Relaxed crystal structures

Ge2MoO7 (Cmmm), relaxed in r2SCAN+rVV10:
{"group": "Cmmm", "cell": {"a": 3.771, "b": 20.364, "c": 2.967}, "sites": [["Ge", "4i", 0, 0.1941, 0], ["Mo", "2c", 0.5, 0, 0.5], ["O", "2d", 0, 0, 0.5], ["O", "4i", 0, 0.2843, 0], ["O", "4i", 0, 0.4393, 0], ["O", "4j", 0, 0.1489, 0.5]]}

Ge2MoO7 (I212121), relaxed in r2SCAN+rVV10:
{"group": "I2_12_12_1", "cell": {"a": 11.313, "b": 11.317, "c": 4.589}, "sites": [["Ge", "4a", 0.1588, 0, 0.25], ["Ge", "4b", 0.25, 0.5892, 0], ["Mo", "4c", 0, 0.25, 0.266], ["O", "4c", 0, 0.25, 0.9005], ["O", "4b", 0.25, 0.0722, 0], ["O", "4a", 0.6745, 0, 0.25], ["O", "8d", 0.0693, 0.8923, 0.0949], ["O", "8d", 0.1482, 0.677, 0.179]]}

Ge2MoO7 (P21/c), relaxed in r2SCAN+rVV10:
{"group": "P2_1/c", "cell": {"a": 17.085, "b": 4.489, "c": 5.335, "beta": 90.28}, "sites": [["Ge", "4e", 0.0697, -0.0039, 0.8528], ["Ge", "4e", 0.208, 0.0124, 0.555], ["Mo", "4e", 0.3651, 0.9821, 0.2444], ["O", "4e", 0.0272, 0.6913, 0.637], ["O", "4e", 0.1109, 0.306, 0.0695], ["O", "4e", 0.167, 0.6948, 0.3387], ["O", "4e", 0.2524, 0.3007, 0.7797], ["O", "4e", 0.3052, 0.6986, 0.0505], ["O", "4e", 0.3936, 0.2719, 0.5], ["O", "4e", 0.4448, 0.7739, 0.3014]]}

Ge2MoO7 (P21/c), relaxed in r2SCAN+rVV10:
{"group": "P2_1/c", "cell": {"a": 34.327, "b": 4.489, "c": 5.33, "beta": 90.88}, "sites": [["Ge", "4e", 0.0346, -0.0002, 0.8547], ["Ge", "4e", 0.1038, 0.0008, 0.5642], ["Ge", "4e", 0.1731, 0.9969, 0.2739], ["Ge", "4e", 0.242, 0.0124, 0.9803], ["Mo", "4e", 0.3202, 0.9817, 0.675], ["Mo", "4e", 0.4551, 0.029, 0.1571], ["O", "4e", 0.0137, 0.6904, 0.6385], ["O", "4e", 0.0555, 0.3094, 0.071], ["O", "4e", 0.0829, 0.6903, 0.3478], ["O", "4e", 0.1248, 0.3102, 0.7806], ["O", "4e", 0.152, 0.6917, 0.0572], ["O", "4e", 0.1936, 0.3061, 0.4914], ["O", "4e", 0.2216, 0.6943, 0.7631], ["O", "4e", 0.2641, 0.3012, 0.2061], ["O", "4e", 0.2904, 0.6979, 0.4795], ["O", "4e", 0.3343, 0.2729, 0.9307], ["O", "4e", 0.36, 0.7748, 0.7353], ["O", "4e", 0.4141, 0.2257, 0.124], ["O", "4e", 0.4436, 0.7392, 0.8962], ["O", "4e", 0.4852, 0.2836, 0.3666]]}

Ge2MoO7 (P21), relaxed in r2SCAN+rVV10:
{"group": "P2_1", "cell": {"a": 16.572, "b": 4.453, "c": 5.66, "beta": 94.89}, "sites": [["Ge", "2a", 0.0668, 0.5071, 0.1418], ["Ge", "2a", 0.0672, 0.5037, 0.6417], ["Ge", "2a", 0.2, 0.0003, 0.4225], ["Ge", "2a", 0.2, 0, 0.9275], ["Mo", "2a", 0.3526, 0.4758, 0.213], ["Mo", "2a", 0.3706, -0.0081, 0.7175], ["O", "2a", 0.0168, 0.3063, 0.3786], ["O", "2a", 0.0167, 0.3066, 0.8798], ["O", "2a", 0.1161, 0.7093, 0.4048], ["O", "2a", 0.1161, 0.7088, 0.9032], ["O", "2a", 0.1525, 0.214, 0.1631], ["O", "2a", 0.1521, 0.2151, 0.6631], ["O", "2a", 0.2482, 0.7875, 0.1871], ["O", "2a", 0.2518, 0.8165, 0.6879], ["O", "2a", 0.298, 0.2536, 0.4436], ["O", "2a", 0.298, 0.2536, 0.9553], ["O", "2a", 0.3909, 0.7587, 0.4691], ["O", "2a", 0.3909, 0.7587, 0.9762], ["O", "2a", 0.4404, 0.2912, 0.235], ["O", "2a", 0.4416, 0.2615, 0.7353]]}

Ge2MoO7 (P21/c), relaxed in r2SCAN+rVV10:
{"group": "P2_1/n", "cell": {"a": 4.415, "b": 4.415, "c": 20.766, "beta": 88.88}, "sites": [["Mo", "4e", 0.5516, 0.5584, 0.0696], ["Ge", "4e", 0.0243, 0.0384, 0.1452], ["Ge", "4e", 0.5007, 0.519, 0.2161], ["O", "4e", 0.6931, 0.6924, -0.0064], ["O", "4e", 0.813, 0.24, 0.0816], ["O", "4e", 0.2326, 0.8208, 0.0815], ["O", "4e", 0.3178, 0.3311, 0.1467], ["O", "4e", 0.7146, 0.7277, 0.1473], ["O", "4e", 0.8112, 0.2205, 0.2156], ["O", "4e", 0.2013, 0.8307, 0.215]]}

Ge2MoO7 (P21), relaxed in r2SCAN+rVV10:
{"group": "P2_1", "cell": {"a": 9.895, "b": 4.667, "c": 5.673, "beta": 98.9}, "sites": [["Ge", "2a", 0.1132, 0.5, 0.3965], ["Ge", "2a", 0.1096, 0.4987, 0.9164], ["Mo", "2a", 0.3085, 0.0354, 0.7105], ["O", "2a", 0.0298, 0.2785, 0.1377], ["O", "2a", 0.0389, 0.2917, 0.6321], ["O", "2a", 0.1878, 0.6921, 0.1774], ["O", "2a", 0.1952, 0.7032, 0.677], ["O", "2a", 0.2729, 0.2487, 0.4517], ["O", "2a", 0.2674, 0.2466, 0.9477], ["O", "2a", 0.4752, 0.9492, 0.7605]]}

Ge2MoO7 (P21), relaxed in r2SCAN+rVV10:
{"group": "P2_1", "cell": {"a": 33.088, "b": 4.458, "c": 5.664, "beta": 95.49}, "sites": [["Ge", "2a", 0.0334, 0.5054, 0.1437], ["Ge", "2a", 0.0334, 0.5056, 0.6437], ["Ge", "2a", 0.1002, 0.0049, 0.4311], ["Ge", "2a", 0.1002, 0.0049, 0.9309], ["Ge", "2a", 0.167, 0.5077, 0.2184], ["Ge", "2a", 0.1672, 0.5044, 0.7184], ["Ge", "2a", 0.2336, 0, 0.503], ["Ge", "2a", 0.2336, -0.0001, 1.0082], ["Mo", "2a", 0.3101, 0.4758, 0.2982], ["Mo", "2a", 0.3191, 0.9918, 0.8032], ["Mo", "2a", 0.4551, 0.5415, 0.3987], ["Mo", "2a", 0.4553, 1.0048, 0.8986], ["O", "2a", 0.0072, 0.3132, 0.3791], ["O", "2a", 0.0073, 0.3132, 0.879], ["O", "2a", 0.0594, 0.6979, 0.4082], ["O", "2a", 0.0594, 0.6979, 0.9083], ["O", "2a", 0.0741, 0.1982, 0.1664], ["O", "2a", 0.0742, 0.1987, 0.6665], ["O", "2a", 0.126, 0.8115, 0.1954], ["O", "2a", 0.1259, 0.8111, 0.6954], ["O", "2a", 0.1413, 0.3103, 0.4534], ["O", "2a", 0.1413, 0.3103, 0.9546], ["O", "2a", 0.192, 0.7064, 0.4832], ["O", "2a", 0.192, 0.7064, 0.9815], ["O", "2a", 0.2096, 0.2122, 0.2421], ["O", "2a", 0.2094, 0.2131, 0.742], ["O", "2a", 0.2579, 0.7885, 0.2692], ["O", "2a", 0.2597, 0.8175, 0.7701], ["O", "2a", 0.2827, 0.2543, 0.527], ["O", "2a", 0.2826, 0.2541, 0.0391], ["O", "2a", 0.3293, 0.7593, 0.5555], ["O", "2a", 0.3293, 0.7588, 0.0621], ["O", "2a", 0.3541, 0.291, 0.3234], ["O", "2a", 0.3546, 0.262, 0.8238], ["O", "2a", 0.4131, 0.7462, 0.3412], ["O", "2a", 0.4132, 0.8002, 0.8413], ["O", "2a", 0.4422, 0.267, 0.1179], ["O", "2a", 0.4421, 0.2792, 0.6183], ["O", "2a", 0.4853, 0.798, 0.6153], ["O", "2a", 0.4854, 0.7482, 0.1153]]}

MoO3 (P21/c), relaxed in r2SCAN+rVV10:
{"group": "P2_1/c", "cell": {"a": 7.553, "b": 4.812, "c": 5.321, "beta": 95.62}, "sites": [["Mo", "4e", 0.1993, 0.0234, 0.1997], ["O", "4e", 0.0832, 0.1863, -0.1359], ["O", "4e", 0.2325, 0.7068, 0.9646], ["O", "4e", 0.4003, 0.1611, 0.1832]]}

Ge2MoO7 (I212121), relaxed in r2SCAN:
{"group": "I2_12_12_1", "cell": {"a": 11.355, "b": 11.375, "c": 4.741}, "sites": [["Ge", "4a", 0.161, 0, 0.25], ["Ge", "4b", 0.25, 0.5876, 0], ["Mo", "4c", 0, 0.25, 0.2717], ["O", "4c", 0, 0.25, 0.9186], ["O", "4b", 0.25, 0.069, 0], ["O", "4a", 0.6783, 0, 0.25], ["O", "8d", 0.0726, 0.8913, 0.1028], ["O", "8d", 0.1457, 0.6746, 0.1654]]}

Ge2MoO7 (P21/m), relaxed in r2SCAN+rVV10:
{"group": "P2_1/m", "cell": {"a": 7.033, "b": 5.616, "c": 6.31, "beta": 90.03}, "sites": [["Ge", "2a", 0, 0, 0], ["Ge", "2e", 0.9669, 0.25, 0.521], ["Mo", "2e", 0.3102, 0.25, 0.251], ["O", "2e", -0.0368, 0.25, 0.1985], ["O", "2e", 0.0258, 0.25, 0.8096], ["O", "4f", 0.1728, 0.0293, 0.4729], ["O", "4f", 0.2639, 0.0115, 0.0653], ["O", "2e", 0.5414, 0.25, 0.3121]]}

Ge2MoO7 (P21), relaxed in r2SCAN+rVV10:
{"group": "P2_1", "cell": {"a": 5.33, "b": 4.46, "c": 17.201, "beta": 97.32}, "sites": [["Ge", "2a", 0.0061, 0, 0.1394], ["Ge", "2a", 0.25, 0.0024, 0.0006], ["Ge", "2a", 0.2645, 0.4953, 0.2768], ["Ge", "2a", 0.4854, 0.005, 0.8603], ["Mo", "2a", 0.1555, 0.499, 0.4459], ["Mo", "2a", 0.229, 0.5011, 0.7033], ["O", "2a", 0.0159, 0.3064, 0.9575], ["O", "2a", 0.0359, 0.7168, 0.3288], ["O", "2a", 0.0351, 0.2031, 0.2358], ["O", "2a", 0.1309, 0.241, 0.5268], ["O", "2a", 0.1669, 0.7319, 0.6231], ["O", "2a", 0.225, 0.8044, 0.9036], ["O", "2a", 0.2476, 0.2993, 0.8158], ["O", "2a", 0.2461, 0.6985, 0.1822], ["O", "2a", 0.2759, 0.196, 0.0974], ["O", "2a", 0.3172, 0.3065, 0.3731], ["O", "2a", 0.3669, 0.7599, 0.4787], ["O", "2a", 0.4652, 0.8006, 0.7641], ["O", "2a", 0.4841, 0.2821, 0.6816], ["O", "2a", 0.4853, 0.6968, 0.0428]]}

Ge2MoO7 (P21), relaxed in r2SCAN+rVV10:
{"group": "P2_1", "cell": {"a": 5.224, "b": 4.547, "c": 34.277, "beta": 91.56}, "sites": [["Ge", "2a", 0.4206, 0.998, 0.2252], ["Ge", "2a", 0.1136, 0.9924, 0.2919], ["Ge", "2a", 0.6267, 0.4994, 0.2923], ["Ge", "2a", 0.3286, 0.496, 0.361], ["Ge", "2a", 0.8291, 0.9963, 0.3616], ["Ge", "2a", 0.0398, 0.4965, 0.4307], ["Ge", "2a", 0.5389, 0.9959, 0.4307], ["Ge", "2a", 0.75, 0.4961, 0.5], ["Mo", "2a", 0.248, -0.0121, 0.0131], ["Mo", "2a", 0.3198, 0.9939, 0.1261], ["Mo", "2a", 0.8256, 0.4864, 0.1013], ["Mo", "2a", 0.9125, 0.5091, 0.2127], ["O", "2a", 0.9428, 0.1764, 0.0155], ["O", "2a", 0.4597, 0.2959, 0.0148], ["O", "2a", 0.2834, 0.8392, 0.0584], ["O", "2a", 0.7885, 0.6396, 0.0561], ["O", "2a", 0.0161, 0.8104, 0.1281], ["O", "2a", 0.5269, 0.6858, 0.1278], ["O", "2a", 0.1343, 0.3067, 0.0974], ["O", "2a", 0.6126, 0.1809, 0.0981], ["O", "2a", 0.3625, 0.158, 0.1716], ["O", "2a", 0.8633, 0.3416, 0.1674], ["O", "2a", 0.2067, 0.6941, 0.2048], ["O", "2a", 0.6948, 0.8146, 0.2042], ["O", "2a", 0.1174, 0.1792, 0.2416], ["O", "2a", 0.6167, 0.3141, 0.2421], ["O", "2a", 0.4118, 0.8169, 0.2729], ["O", "2a", 0.9097, 0.6804, 0.2719], ["O", "2a", 0.33, 0.3148, 0.3118], ["O", "2a", 0.8291, 0.1814, 0.3124], ["O", "2a", 0.1187, 0.8152, 0.3412], ["O", "2a", 0.6194, 0.6797, 0.3412], ["O", "2a", 0.0397, 0.3128, 0.3818], ["O", "2a", 0.5397, 0.1802, 0.3818], ["O", "2a", 0.8285, 0.8128, 0.4103], ["O", "2a", 0.3283, 0.6798, 0.4101], ["O", "2a", 0.7508, 0.312, 0.4512], ["O", "2a", 0.2507, 0.1804, 0.4512], ["O", "2a", 0.5384, 0.8118, 0.4795], ["O", "2a", 0.0388, 0.6804, 0.4795]]}
